Relaxed surfaces of YCoSi2 (Cmcm)

Miller indices refer to the conventional cell with roughly a = 4.0 Å, b = 16.1 Å, c = 4.0 Å. A slab's termination, or an adsorbate's site, needn't be the most stable one. Unless it was free, the lattice is the bulk crystal's, which may come from another functional.

A (131) slab (6 Co, 12 Si and 6 Y atoms), relaxed in RPBE:
24
Lattice="5.71 0 0 1.3763 9.2198 0 0 0 21.8162" pbc="T T F"
Co 5.026 4.017 7.993
Si 6.449 8.105 8.09
Y 2.101 5.323 8.336
Si 0.952 2.562 8.471
Si 3.376 2.59 8.455
Si 4.97 6.233 8.477
Y 3.556 9.05 8.587
Co 5.015 1.041 8.926
Co 2.189 2.955 10.413
Si 3.623 6.804 10.521
Y 5.043 4.028 10.716
Si 0.679 1.292 10.9
Si 3.724 1.298 10.916
Y 6.446 7.782 11.1
Si 2.156 5.006 11.295
Co 3.589 8.855 11.403
Co 5.097 1.549 12.891
Y 2.223 2.76 13.229
Si 3.45 0.028 13.345
Si 6.518 5.577 13.339
Si 1.026 0 13.361
Y 3.677 6.487 13.481
Si 5.039 3.705 13.726
Co 6.462 7.793 13.824

A (131) slab with H added as an adsorbate (6 Co, 1 H, 12 Si and 6 Y atoms), relaxed in RPBE with the first 13 atoms held:
25
Lattice="5.71 0 0 1.3763 9.2198 0 0 0 21.8162" pbc="T T F"
Co 5.026 4.017 6.743
Si 6.449 8.105 6.84
Y 2.101 5.323 7.086
Si 0.952 2.562 7.221
Si 3.376 2.59 7.205
Si 4.97 6.233 7.227
Y 3.556 9.05 7.337
Co 5.015 1.041 7.676
Co 2.189 2.955 9.163
Si 3.623 6.804 9.271
Y 5.043 4.028 9.466
Si 0.679 1.292 9.65
Si 3.724 1.298 9.666
Y 6.448 7.779 9.819
Si 2.155 5.014 10.038
Co 3.592 8.844 10.169
Co 5.084 1.642 11.607
Si 3.488 0.068 12.008
Y 2.196 2.765 11.993
Si 0.841 5.576 12.075
Si 2.309 9.211 12.066
Y 3.689 6.523 12.278
Si 5.019 3.756 12.493
Co 6.339 7.743 12.729
H 5.202 7.379 13.736

A (131) slab with H added as an adsorbate (6 Co, 1 H, 12 Si and 6 Y atoms), relaxed in RPBE with the first 13 atoms held:
25
Lattice="5.71 0 0 1.3763 9.2198 0 0 0 21.8162" pbc="T T F"
Co 5.026 4.017 6.743
Si 6.449 8.105 6.84
Y 2.101 5.323 7.086
Si 0.952 2.562 7.221
Si 3.376 2.59 7.205
Si 4.97 6.233 7.227
Y 3.556 9.05 7.337
Co 5.015 1.041 7.676
Co 2.189 2.955 9.163
Si 3.623 6.804 9.271
Y 5.043 4.028 9.466
Si 0.679 1.292 9.65
Si 3.724 1.298 9.666
Y 6.453 7.798 9.855
Si 2.171 4.996 10.07
Co 3.606 8.853 10.156
Co 5.107 1.552 11.635
Y 2.281 2.748 11.985
Si 1.037 0.01 12.101
Si 3.461 0.036 12.103
Si 0.875 5.628 12.115
Y 3.712 6.508 12.209
Si 5.156 3.677 12.417
Co 6.472 7.815 12.606
H 4.059 4.331 13.384

A (131) slab with N added as an adsorbate (6 Co, 1 N, 12 Si and 6 Y atoms), relaxed in RPBE with the first 13 atoms held:
25
Lattice="5.71 0 0 1.3763 9.2198 0 0 0 21.8162" pbc="T T F"
Co 5.026 4.017 6.743
Si 6.449 8.105 6.84
Y 2.101 5.323 7.086
Si 0.952 2.562 7.221
Si 3.376 2.59 7.205
Si 4.97 6.233 7.227
Y 3.556 9.05 7.337
Co 5.015 1.041 7.676
Co 2.189 2.955 9.163
Si 3.623 6.804 9.271
Y 5.043 4.028 9.466
Si 0.679 1.292 9.65
Si 3.724 1.298 9.666
Y 6.436 7.793 9.821
Si 2.13 5.021 10.007
Co 3.59 8.845 10.143
Co 5.11 1.485 11.621
Si 6.468 5.633 11.921
Y 2.308 2.817 12.101
Si 2.414 9.183 12.103
Si 4.813 9.217 12.095
Y 3.623 6.343 12.372
Si 5.148 3.55 12.56
Co 6.453 7.797 12.569
N 3.708 4.255 13.144

A (131) slab with N added as an adsorbate (6 Co, 1 N, 12 Si and 6 Y atoms), relaxed in RPBE with the first 13 atoms held:
25
Lattice="5.71 0 0 1.3763 9.2198 0 0 0 21.8162" pbc="T T F"
Co 5.026 4.017 6.743
Si 6.449 8.105 6.84
Y 2.101 5.323 7.086
Si 0.952 2.562 7.221
Si 3.376 2.59 7.205
Si 4.97 6.233 7.227
Y 3.556 9.05 7.337
Co 5.015 1.041 7.676
Co 2.189 2.955 9.163
Si 3.623 6.804 9.271
Y 5.043 4.028 9.466
Si 0.679 1.292 9.65
Si 3.724 1.298 9.666
Y 6.478 7.749 9.806
Si 2.177 5.035 10.01
Co 3.711 8.865 10.324
Co 4.769 1.13 11.659
Y 1.764 2.675 11.977
N 5.597 4.392 12.103
Si 1.032 5.73 12.137
Si 2.258 9.046 12.083
Y 3.848 6.207 12.238
Si 4.506 3.13 12.564
Si 4.518 9.104 12.629
Co 6.295 7.784 12.68
